Relaxed structures: Nb3ReSe8

Sheets with different numbers of (100) layers were taken from layered Nb3ReSe8, stacked as in the bulk. Indices refer to the conventional cell of the ordered crystal (Cm). On the hexagonal axes of the simpler crystal in which Nb and Re aren't told apart, (100) is of the type {0001}. Each sheet stands free in vacuum, and its atoms and in-plane lattice relaxed.

Nb3ReSe8 (Cm), spin-polarized, relaxed in rVV10:
{"group": "Cm", "cell": {"a": 13.077, "b": 3.457, "c": 11.953, "beta": 98.81}, "sites": [["Nb", "2a", 0.0001, 0, 0.0016], ["Nb", "2a", 0.0021, 0.5, 0.7427], ["Nb", "2a", 0.0027, 0, 0.4895], ["Re", "2a", 0.001, 0.5, 0.2477], ["Se", "2a", 0.1289, 0, 0.1892], ["Se", "2a", 0.1315, 0.5, 0.9366], ["Se", "2a", 0.1336, 0, 0.6815], ["Se", "2a", 0.1338, 0.5, 0.4285], ["Se", "2a", 0.3696, 0, 0.8914], ["Se", "2a", 0.3702, 0.5, 0.6366], ["Se", "2a", 0.3707, 0, 0.3861], ["Se", "2a", 0.3717, 0.5, 0.1471]]}

A sheet of Nb3ReSe8 (Cm), 1 layer, spin-polarized, relaxed in r2SCAN+D3(BJ):
12
Lattice="11.7775 0 0 0 3.3986 0 0 0 16.4195" pbc="T T F"
Se 4.023 0 6.528
Se 1.003 1.699 6.522
Se 7.004 1.699 6.523
Se 9.799 0 6.564
Nb 6.036 0 8.204
Nb 11.747 0 8.204
Nb 2.992 1.699 8.204
Re 8.871 1.699 8.204
Se 9.799 0 9.844
Se 4.023 0 9.88
Se 1.003 1.699 9.887
Se 7.004 1.699 9.886

A sheet of Nb3ReSe8 (Cm), 1 layer, spin-polarized, relaxed in rVV10:
12
Lattice="11.9365 0 0 0 3.4442 0 0 0 16.4195" pbc="T T F"
Se 4.079 0 6.51
Se 9.929 0 6.534
Se 1.018 1.722 6.499
Se 7.093 1.722 6.488
Nb 6.118 0 8.204
Nb 11.907 0 8.204
Nb 3.044 1.722 8.204
Re 8.986 1.722 8.204
Se 4.08 0 9.898
Se 9.929 0 9.874
Se 1.018 1.722 9.909
Se 7.094 1.722 9.92

A sheet of Nb3ReSe8 (Cm), 2 layers, spin-polarized, relaxed in r2SCAN+D3(BJ):
24
Lattice="11.7813 0 0 0 3.3994 0 0 0 22.8836" pbc="T T F"
Se 4.034 0 6.538
Se 1.014 1.7 6.528
Se 7.011 1.7 6.539
Se 9.804 0 6.58
Nb 6.039 0 8.22
Nb 11.764 0 8.21
Nb 3.005 1.7 8.217
Re 8.879 1.7 8.219
Se 9.814 0 9.847
Se 4.027 0 9.884
Se 1.011 1.7 9.883
Se 7.008 1.7 9.894
Se 1.999 0 12.979
Se 7.978 0 12.992
Se 5.014 1.7 12.995
Se 10.787 1.7 13.014
Nb 0.964 1.7 14.647
Nb 3.985 0 14.66
Re 9.857 0 14.65
Nb 7.02 1.7 14.669
Se 1.987 0 16.335
Se 8 0 16.346
Se 5.01 1.7 16.339
Se 10.789 1.7 16.283

A sheet of Nb3ReSe8 (Cm), 2 layers, spin-polarized, relaxed in rVV10:
24
Lattice="11.9426 0 0 0 3.4518 0 0 0 22.8836" pbc="T T F"
Se 4.085 0 6.493
Se 9.932 0 6.535
Se 1.03 1.726 6.491
Se 7.096 1.726 6.493
Nb 6.114 0 8.203
Nb 11.925 0 8.194
Nb 3.068 1.726 8.201
Re 8.993 1.726 8.206
Se 4.079 0 9.895
Se 9.946 0 9.862
Se 1.029 1.726 9.887
Se 7.089 1.726 9.907
Se 2.035 0 12.975
Se 8.077 0 12.98
Se 5.083 1.726 12.985
Se 10.937 1.726 12.996
Nb 4.067 0 14.68
Re 9.989 0 14.663
Nb 0.981 1.726 14.662
Nb 7.113 1.726 14.687
Se 10.936 1.726 16.326
Se 2.02 0 16.37
Se 8.105 0 16.391
Se 5.08 1.726 16.387
